Relaxed surfaces of FeGa4Ge3Ni24 (Pm-3m)

Miller indices refer to the conventional cell with roughly a = 7.1 Å. A slab's termination, or an adsorbate's site, needn't be the most stable one. Unless it was free, the lattice is the bulk crystal's, which may come from another functional.

A (111) slab (3 Fe, 12 Ga, 9 Ge and 72 Ni atoms, net moment 38.6 μB), relaxed in r2SCAN with the first 32 atoms held:
96
Lattice="9.9955 0 0 4.9977 8.6563 0 0 0 24.3508" pbc="T T F"
Ga 0 0 11.16
Ni 2.499 0 11.16
Ga 4.998 0 11.16
Ni 7.496 0 11.16
Ni 1.25 2.164 11.16
Ni 3.754 2.167 11.169
Ni 6.242 2.167 11.169
Ni 8.746 2.164 11.16
Ga 2.499 4.328 11.16
Ni 4.998 4.322 11.169
Ga 7.497 4.328 11.16
Ni 9.995 4.335 11.151
Ni 3.748 6.492 11.16
Ni 6.247 6.492 11.16
Ni 8.752 6.489 11.151
Ni 11.239 6.489 11.151
Ni 1.25 0.721 13.2
Ni 3.754 0.731 13.2
Ni 6.242 0.731 13.2
Ni 8.746 0.721 13.2
Ni 2.51 2.885 13.2
Fe 4.998 2.885 13.2
Ni 7.486 2.885 13.2
Ge 9.995 2.885 13.2
Ni 3.754 5.04 13.2
Ni 6.242 5.04 13.2
Ni 8.746 5.049 13.2
Ni 11.245 5.049 13.2
Ni 4.998 7.213 13.2
Ge 7.497 7.214 13.2
Ni 9.995 7.214 13.2
Ge 12.494 7.214 13.2
Ga 4.998 2.885 6.955
Ga 9.995 2.888 6.956
Ga 7.499 7.212 6.956
Ga 12.492 7.212 6.956
Ni 8.745 5.049 7.142
Ni 11.246 5.049 7.142
Ni 9.995 7.215 7.142
Ni 1.249 0.721 7.15
Ni 3.747 0.721 7.151
Ni 6.248 0.721 7.151
Ni 8.746 0.721 7.15
Ni 2.498 2.885 7.151
Ni 7.498 2.885 7.151
Ni 3.748 5.051 7.151
Ni 6.247 5.051 7.151
Ni 4.998 7.214 7.15
Ge 2.496 1.441 9.143
Ge 7.499 1.441 9.143
Ni 4.998 1.454 9.121
Ni 9.995 1.454 9.119
Ni 3.758 3.601 9.121
Ni 6.237 3.601 9.121
Ni 8.762 3.614 9.119
Ni 11.229 3.614 9.119
Ge 4.998 5.774 9.143
Ni 7.511 5.781 9.119
Fe 9.995 5.771 9.125
Ni 12.48 5.781 9.119
Ni 6.257 7.93 9.119
Ni 8.744 7.918 9.119
Ni 11.247 7.918 9.119
Ni 13.734 7.93 9.119
Ga 2.507 1.448 15.225
Ni 4.998 1.442 15.236
Ga 7.488 1.448 15.225
Ni 3.747 3.607 15.236
Ni 6.248 3.607 15.236
Ni 8.745 3.615 15.234
Ni 11.246 3.615 15.234
Ga 4.998 5.761 15.225
Ni 7.503 5.766 15.234
Ga 9.995 5.771 15.224
Ni 12.488 5.766 15.234
Ni 8.754 7.932 15.234
Ni 11.237 7.932 15.234
Ni 9.995 1.434 15.263
Ni 6.239 7.939 15.263
Ni 13.752 7.939 15.263
Ni 2.494 0 17.233
Ni 7.502 0 17.233
Ni 1.246 2.16 17.233
Ni 3.754 2.167 17.245
Ni 6.242 2.167 17.245
Ni 8.749 2.16 17.233
Ni 4.998 4.322 17.245
Ni 9.995 4.325 17.233
Ni 3.751 6.497 17.233
Ni 6.245 6.497 17.233
Ni 8.743 6.494 17.233
Ni 11.248 6.494 17.233
Fe 0 0 17.254
Ge 7.498 4.329 17.344
Ge 12.493 4.329 17.344
Ge 9.995 8.655 17.344

A (100) slab (2 Fe, 8 Ga, 6 Ge and 48 Ni atoms, net moment 21.9 μB), relaxed in r2SCAN with the first 32 atoms held:
64
Lattice="7.0679 0 0 0 7.0679 0 0 0 26.5085" pbc="T T F"
Ni 1.759 0 10.596
Ni 5.309 0 10.596
Ni 0 1.759 10.596
Ni 3.534 1.767 10.603
Ni 1.767 3.534 10.603
Ni 5.301 3.534 10.603
Ni 0 5.309 10.596
Ni 3.534 5.301 10.603
Ga 0 0 12.371
Ge 3.534 0 12.371
Ni 1.767 1.767 12.371
Ni 5.301 1.767 12.371
Ge 0 3.534 12.371
Ga 3.534 3.534 12.371
Ni 1.767 5.301 12.371
Ni 5.301 5.301 12.371
Ni 1.759 0 14.145
Ni 5.309 0 14.145
Ni 0 1.759 14.145
Ni 3.534 1.767 14.138
Ni 1.767 3.534 14.138
Ni 5.301 3.534 14.138
Ni 0 5.309 14.145
Ni 3.534 5.301 14.138
Fe 0 0 15.905
Ga 3.534 0 15.905
Ni 1.759 1.759 15.905
Ni 5.309 1.759 15.905
Ga 0 3.534 15.905
Ge 3.534 3.534 15.905
Ni 1.759 5.309 15.905
Ni 5.309 5.309 15.905
Ni 1.766 0 7.143
Ni 5.302 0 7.143
Ni 0 1.766 7.143
Ni 0 5.302 7.143
Ni 3.534 1.778 7.167
Ni 1.778 3.534 7.167
Ni 5.29 3.534 7.167
Ni 3.534 5.29 7.167
Fe 0 0 8.798
Ga 3.534 0 8.841
Ni 1.753 1.753 8.839
Ni 5.314 1.753 8.839
Ga 0 3.534 8.841
Ge 3.534 3.534 8.847
Ni 1.753 5.314 8.839
Ni 5.314 5.314 8.839
Ni 1.764 0 17.659
Ni 5.303 0 17.659
Ni 0 1.764 17.659
Ni 3.534 1.772 17.67
Ni 1.772 3.534 17.67
Ni 5.296 3.534 17.67
Ni 0 5.303 17.659
Ni 3.534 5.296 17.67
Ga 0 0 19.374
Ge 3.534 0 19.355
Ni 1.769 1.769 19.409
Ni 5.299 1.769 19.409
Ge 0 3.534 19.355
Ga 3.534 3.534 19.428
Ni 1.769 5.299 19.409
Ni 5.299 5.299 19.409

A (110) slab (3 Fe, 12 Ga, 9 Ge and 72 Ni atoms, net moment 36.8 μB), relaxed in r2SCAN with the first 40 atoms held:
96
Lattice="7.0679 0 0 0 9.9955 0 0 0 29.1445" pbc="T T F"
Ni 0 0 12.09
Ni 3.534 0 12.079
Ga 0 2.499 12.079
Ge 3.534 2.499 12.079
Ni 0 4.998 12.068
Ni 3.534 4.998 12.078
Ga 0 7.497 12.079
Ge 3.534 7.497 12.079
Ni 1.759 1.244 13.334
Ni 5.309 1.244 13.334
Ni 1.767 3.748 13.328
Ni 5.301 3.748 13.328
Ni 1.767 6.247 13.328
Ni 5.301 6.247 13.328
Ni 1.759 8.752 13.334
Ni 5.309 8.752 13.334
Fe 0 0 14.578
Ga 3.534 0 14.578
Ni 0 2.488 14.578
Ni 3.534 2.499 14.578
Ge 0 4.998 14.578
Ga 3.534 4.998 14.578
Ni 0 7.508 14.578
Ni 3.534 7.497 14.578
Ni 1.759 1.244 15.822
Ni 5.309 1.244 15.822
Ni 1.767 3.748 15.827
Ni 5.301 3.748 15.827
Ni 1.767 6.247 15.827
Ni 5.301 6.247 15.827
Ni 1.759 8.752 15.822
Ni 5.309 8.752 15.822
Ni 0 0 17.065
Ni 3.534 0 17.076
Ga 0 2.499 17.076
Ge 3.534 2.499 17.076
Ni 0 4.998 17.087
Ni 3.534 4.998 17.077
Ga 0 7.497 17.076
Ge 3.534 7.497 17.076
Ga 0 2.502 7.13
Ga 0 7.493 7.13
Ni 0 0 7.239
Ni 0 4.998 7.219
Ni 1.72 1.267 8.384
Ni 5.348 1.267 8.384
Ni 1.73 3.732 8.381
Ni 5.338 3.732 8.381
Ni 1.73 6.263 8.381
Ni 5.338 6.263 8.381
Ni 1.72 8.728 8.384
Ni 5.348 8.728 8.384
Ga 3.534 0 9.433
Ga 3.534 4.998 9.443
Ni 3.534 2.501 9.54
Ni 3.534 7.494 9.54
Ge 0 0 9.647
Ni 0 2.521 9.63
Fe 0 4.998 9.618
Ni 0 7.475 9.63
Ni 1.792 1.247 10.834
Ni 5.276 1.247 10.834
Ni 1.786 3.761 10.83
Ni 5.282 3.761 10.83
Ni 1.786 6.235 10.83
Ni 5.282 6.235 10.83
Ni 1.792 8.749 10.834
Ni 5.276 8.749 10.834
Ni 1.735 1.241 18.328
Ni 5.333 1.241 18.328
Ni 1.737 3.755 18.331
Ni 5.331 3.755 18.331
Ni 1.737 6.24 18.331
Ni 5.331 6.24 18.331
Ni 1.735 8.755 18.328
Ni 5.333 8.755 18.328
Ga 3.534 0 19.532
Ni 3.534 2.501 19.497
Ga 3.534 4.998 19.537
Ni 3.534 7.494 19.497
Ni 0 2.515 19.63
Fe 0 4.998 19.625
Ni 0 7.481 19.63
Ge 0 0 19.753
Ni 1.797 1.26 20.787
Ni 5.271 1.26 20.787
Ni 1.77 3.754 20.777
Ni 5.298 3.754 20.777
Ni 1.77 6.241 20.777
Ni 5.298 6.241 20.777
Ni 1.797 8.736 20.787
Ni 5.271 8.736 20.787
Ge 3.534 2.499 21.942
Ge 3.534 7.497 21.942
Ni 3.534 0 21.96
Ni 3.534 4.998 21.955
